Relaxed structures from a DFT study of atomic F adsorbed on Mo(110) precovered with 6.2 O per nm²

They can include metastable forms and reference structures, such as a clean host or a free molecule. Learned potentials proposed many of the starting structures, and made any amorphous part.

A slab (FMo64O7), relaxed in rev-vdW-DF2 with the first 32 atoms held:
72
Lattice="10.9074 0 0 -3.6358 10.2836 0 0 0 22.5" pbc="T T F"
Mo 0 0 6
Mo 2.727 0 6
Mo 5.454 0 6
Mo 8.181 0 6
Mo -0.909 2.571 6
Mo 1.818 2.571 6
Mo 4.545 2.571 6
Mo 7.272 2.571 6
Mo -1.818 5.142 6
Mo 0.909 5.142 6
Mo 3.636 5.142 6
Mo 6.363 5.142 6
Mo -2.727 7.713 6
Mo 0 7.713 6
Mo 2.727 7.713 6
Mo 5.454 7.713 6
Mo 0.909 1.285 8.226
Mo 3.636 1.285 8.226
Mo 6.363 1.285 8.226
Mo 9.089 1.285 8.226
Mo 0 3.856 8.226
Mo 2.727 3.856 8.226
Mo 5.454 3.856 8.226
Mo 8.181 3.856 8.226
Mo -0.909 6.427 8.226
Mo 1.818 6.427 8.226
Mo 4.545 6.427 8.226
Mo 7.272 6.427 8.226
Mo -1.818 8.998 8.226
Mo 0.909 8.998 8.226
Mo 3.636 8.998 8.226
Mo 6.363 8.998 8.226
Mo 4.517 2.585 10.422
Mo 9.976 2.588 10.438
Mo -0.022 7.714 10.447
Mo 2.701 7.728 10.434
Mo 5.426 7.722 10.448
Mo 8.155 7.731 10.436
Mo 2.717 0.006 10.493
Mo 10.893 0 10.494
Mo 1.798 2.573 10.452
Mo 7.251 2.57 10.46
Mo 0.902 5.145 10.501
Mo 3.626 5.139 10.49
Mo 6.355 5.144 10.495
Mo 9.078 5.14 10.494
Mo 1.805 10.279 10.497
Mo 4.534 10.279 10.501
Mo 0.758 1.376 12.636
Mo 6.201 1.409 12.598
Mo -1.064 6.5 12.646
Mo 4.377 6.523 12.642
Mo 7.173 6.515 12.648
Mo 3.562 1.347 12.664
Mo 9.004 1.37 12.666
Mo 5.51 3.85 12.712
Mo 0.05 3.856 12.719
Mo 2.773 3.853 12.701
Mo 8.243 3.862 12.723
Mo 1.715 6.505 12.662
Mo -1.779 8.995 12.711
Mo 0.929 8.998 12.667
Mo 3.664 8.985 12.724
Mo 6.392 8.997 12.715
O 1.402 4.9 13.839
O 4.142 4.878 13.828
O 6.851 4.916 13.829
O -3.152 10.014 13.827
O -0.416 10.018 13.832
O 4.996 10.057 13.832
O -1.32 4.889 13.853
F 2.363 9.92 14.13

A slab (FMo64O7), relaxed in rev-vdW-DF2 with the first 32 atoms held:
72
Lattice="10.9074 0 0 -3.6358 10.2836 0 0 0 22.5" pbc="T T F"
Mo 0 0 6
Mo 2.727 0 6
Mo 5.454 0 6
Mo 8.181 0 6
Mo -0.909 2.571 6
Mo 1.818 2.571 6
Mo 4.545 2.571 6
Mo 7.272 2.571 6
Mo -1.818 5.142 6
Mo 0.909 5.142 6
Mo 3.636 5.142 6
Mo 6.363 5.142 6
Mo -2.727 7.713 6
Mo 0 7.713 6
Mo 2.727 7.713 6
Mo 5.454 7.713 6
Mo 0.909 1.285 8.226
Mo 3.636 1.285 8.226
Mo 6.363 1.285 8.226
Mo 9.089 1.285 8.226
Mo 0 3.856 8.226
Mo 2.727 3.856 8.226
Mo 5.454 3.856 8.226
Mo 8.181 3.856 8.226
Mo -0.909 6.427 8.226
Mo 1.818 6.427 8.226
Mo 4.545 6.427 8.226
Mo 7.272 6.427 8.226
Mo -1.818 8.998 8.226
Mo 0.909 8.998 8.226
Mo 3.636 8.998 8.226
Mo 6.363 8.998 8.226
Mo -0.895 2.589 10.423
Mo 4.525 2.58 10.417
Mo 7.266 2.561 10.447
Mo 2.723 7.724 10.444
Mo 5.413 7.724 10.446
Mo 8.14 7.736 10.445
Mo 8.192 0.003 10.482
Mo 10.894 0.007 10.494
Mo 1.816 2.564 10.46
Mo 0.912 5.148 10.499
Mo 3.631 5.125 10.489
Mo 6.355 5.136 10.49
Mo 9.08 5.14 10.491
Mo -0.027 7.723 10.461
Mo -0.916 10.283 10.502
Mo 1.812 10.273 10.496
Mo 0.771 1.355 12.648
Mo 6.287 1.371 12.574
Mo 1.7 6.441 12.622
Mo -1.059 6.497 12.642
Mo 7.145 6.507 12.648
Mo 3.645 1.31 12.675
Mo 9.023 1.392 12.666
Mo 0.076 3.831 12.716
Mo 2.811 3.816 12.709
Mo 5.528 3.841 12.7
Mo 8.284 3.86 12.69
Mo 4.414 6.507 12.653
Mo 6.371 8.937 12.702
Mo -1.795 8.978 12.733
Mo 0.922 8.978 12.665
Mo 3.607 8.951 12.747
O 7.706 0.433 13.794
O -1.291 4.891 13.843
O 1.433 4.862 13.836
O 4.168 4.866 13.831
O 6.894 4.892 13.813
O -3.266 9.992 13.831
O -0.438 9.996 13.836
F 2.196 8.834 14.347

A slab (FMo64O7), relaxed in rev-vdW-DF2 with the first 32 atoms held:
72
Lattice="10.9074 0 0 -3.6358 10.2836 0 0 0 22.5" pbc="T T F"
Mo 0 0 6
Mo 2.727 0 6
Mo 5.454 0 6
Mo 8.181 0 6
Mo -0.909 2.571 6
Mo 1.818 2.571 6
Mo 4.545 2.571 6
Mo 7.272 2.571 6
Mo -1.818 5.142 6
Mo 0.909 5.142 6
Mo 3.636 5.142 6
Mo 6.363 5.142 6
Mo -2.727 7.713 6
Mo 0 7.713 6
Mo 2.727 7.713 6
Mo 5.454 7.713 6
Mo 0.909 1.285 8.226
Mo 3.636 1.285 8.226
Mo 6.363 1.285 8.226
Mo 9.089 1.285 8.226
Mo 0 3.856 8.226
Mo 2.727 3.856 8.226
Mo 5.454 3.856 8.226
Mo 8.181 3.856 8.226
Mo -0.909 6.427 8.226
Mo 1.818 6.427 8.226
Mo 4.545 6.427 8.226
Mo 7.272 6.427 8.226
Mo -1.818 8.998 8.226
Mo 0.909 8.998 8.226
Mo 3.636 8.998 8.226
Mo 6.363 8.998 8.226
Mo -0.892 2.575 10.448
Mo 1.793 2.581 10.433
Mo 7.271 2.562 10.43
Mo 0.006 7.711 10.418
Mo 5.415 7.724 10.434
Mo 2.716 0.003 10.47
Mo 5.461 -0.001 10.489
Mo 8.168 0.018 10.507
Mo 10.88 0.029 10.502
Mo 4.533 2.56 10.45
Mo -1.81 5.136 10.483
Mo 0.922 5.143 10.487
Mo 3.632 5.133 10.499
Mo 6.358 5.131 10.491
Mo 2.714 7.718 10.462
Mo 8.162 7.73 10.471
Mo 3.549 1.351 12.588
Mo 7.092 6.495 12.635
Mo -1.76 8.943 12.598
Mo 0.935 1.272 12.71
Mo 6.326 1.343 12.704
Mo 8.984 1.424 12.696
Mo 0.058 3.848 12.692
Mo 2.803 3.844 12.708
Mo 5.53 3.85 12.684
Mo 8.241 3.853 12.679
Mo -0.973 6.481 12.653
Mo 1.68 6.506 12.656
Mo 4.453 6.506 12.686
Mo 6.389 8.93 12.709
Mo 0.856 9.008 12.689
Mo 3.705 8.96 12.678
O 4.898 0.371 13.799
O -1.322 4.882 13.818
O 1.452 4.859 13.837
O 4.159 4.884 13.833
O 6.891 4.873 13.83
O -3.139 9.848 13.818
O 7.728 0.287 13.851
F -0.324 2.057 14.23

A slab (FMo64O7), relaxed in rev-vdW-DF2 with the first 32 atoms held:
72
Lattice="10.9074 0 0 -3.6358 10.2836 0 0 0 22.5" pbc="T T F"
Mo 0 0 6
Mo 2.727 0 6
Mo 5.454 0 6
Mo 8.181 0 6
Mo -0.909 2.571 6
Mo 1.818 2.571 6
Mo 4.545 2.571 6
Mo 7.272 2.571 6
Mo -1.818 5.142 6
Mo 0.909 5.142 6
Mo 3.636 5.142 6
Mo 6.363 5.142 6
Mo -2.727 7.713 6
Mo 0 7.713 6
Mo 2.727 7.713 6
Mo 5.454 7.713 6
Mo 0.909 1.285 8.226
Mo 3.636 1.285 8.226
Mo 6.363 1.285 8.226
Mo 9.089 1.285 8.226
Mo 0 3.856 8.226
Mo 2.727 3.856 8.226
Mo 5.454 3.856 8.226
Mo 8.181 3.856 8.226
Mo -0.909 6.427 8.226
Mo 1.818 6.427 8.226
Mo 4.545 6.427 8.226
Mo 7.272 6.427 8.226
Mo -1.818 8.998 8.226
Mo 0.909 8.998 8.226
Mo 3.636 8.998 8.226
Mo 6.363 8.998 8.226
Mo -0.897 2.578 10.431
Mo 1.8 2.582 10.41
Mo 4.534 2.565 10.442
Mo 7.276 2.564 10.438
Mo -0.004 7.718 10.437
Mo 5.42 7.721 10.424
Mo 2.725 0.008 10.454
Mo 5.456 0.002 10.495
Mo 8.175 0.013 10.488
Mo 10.898 0.014 10.477
Mo -1.819 5.146 10.513
Mo 0.909 5.138 10.49
Mo 3.633 5.128 10.498
Mo 6.356 5.137 10.495
Mo 2.709 7.709 10.466
Mo 8.164 7.727 10.51
Mo 0.885 1.294 12.646
Mo 3.552 1.35 12.574
Mo -1.783 8.975 12.65
Mo 6.289 1.35 12.707
Mo 8.993 1.378 12.668
Mo 0.088 3.807 12.69
Mo 2.82 3.832 12.701
Mo 5.553 3.849 12.68
Mo 8.285 3.833 12.702
Mo -0.897 6.483 12.69
Mo 1.65 6.506 12.668
Mo 4.492 6.495 12.692
Mo 7.035 6.515 12.679
Mo 0.85 9.029 12.691
Mo 3.681 8.953 12.657
Mo 6.321 8.965 12.686
O 7.725 0.309 13.819
O 4.878 0.382 13.818
O -1.258 4.834 13.827
O 1.46 4.839 13.827
O 6.919 4.829 13.845
O 4.168 4.886 13.831
O -3.25 9.953 13.803
F -2.19 7.328 14.138

A slab (FMo64O7), relaxed in rev-vdW-DF2 with the first 32 atoms held:
72
Lattice="10.9074 0 0 -3.6358 10.2836 0 0 0 22.5" pbc="T T F"
Mo 0 0 6
Mo 2.727 0 6
Mo 5.454 0 6
Mo 8.181 0 6
Mo -0.909 2.571 6
Mo 1.818 2.571 6
Mo 4.545 2.571 6
Mo 7.272 2.571 6
Mo -1.818 5.142 6
Mo 0.909 5.142 6
Mo 3.636 5.142 6
Mo 6.363 5.142 6
Mo -2.727 7.713 6
Mo 0 7.713 6
Mo 2.727 7.713 6
Mo 5.454 7.713 6
Mo 0.909 1.285 8.226
Mo 3.636 1.285 8.226
Mo 6.363 1.285 8.226
Mo 9.089 1.285 8.226
Mo 0 3.856 8.226
Mo 2.727 3.856 8.226
Mo 5.454 3.856 8.226
Mo 8.181 3.856 8.226
Mo -0.909 6.427 8.226
Mo 1.818 6.427 8.226
Mo 4.545 6.427 8.226
Mo 7.272 6.427 8.226
Mo -1.818 8.998 8.226
Mo 0.909 8.998 8.226
Mo 3.636 8.998 8.226
Mo 6.363 8.998 8.226
Mo 0.018 0.003 10.439
Mo 2.709 0.014 10.414
Mo 6.325 5.149 10.434
Mo 0.908 5.157 10.448
Mo 1.81 10.277 10.447
Mo 4.566 10.282 10.433
Mo -0.904 2.576 10.496
Mo 1.821 2.567 10.487
Mo 4.54 2.56 10.495
Mo 7.264 2.557 10.49
Mo 3.616 5.153 10.457
Mo 9.057 5.155 10.469
Mo -0.002 7.7 10.495
Mo 2.741 7.72 10.486
Mo 5.45 7.729 10.498
Mo 8.173 7.717 10.489
Mo -0.101 3.882 12.621
Mo 8.012 3.91 12.642
Mo 0.85 9.076 12.564
Mo 1.008 1.238 12.705
Mo 9.193 1.238 12.702
Mo 3.729 1.269 12.702
Mo 6.467 1.273 12.683
Mo 2.608 3.924 12.652
Mo 5.361 3.927 12.674
Mo 7.302 6.35 12.699
Mo -0.885 6.407 12.672
Mo 4.566 6.367 12.665
Mo -1.832 9.028 12.658
Mo 3.586 9.045 12.692
Mo 6.274 9.071 12.686
Mo 1.776 6.385 12.758
O -0.374 2.299 13.82
O 2.357 2.294 13.83
O 5.088 2.298 13.829
O 7.834 2.288 13.829
O -2.346 7.422 13.823
O 5.022 7.982 13.825
O 2.174 8.146 13.801
F 0.363 6.215 14.363
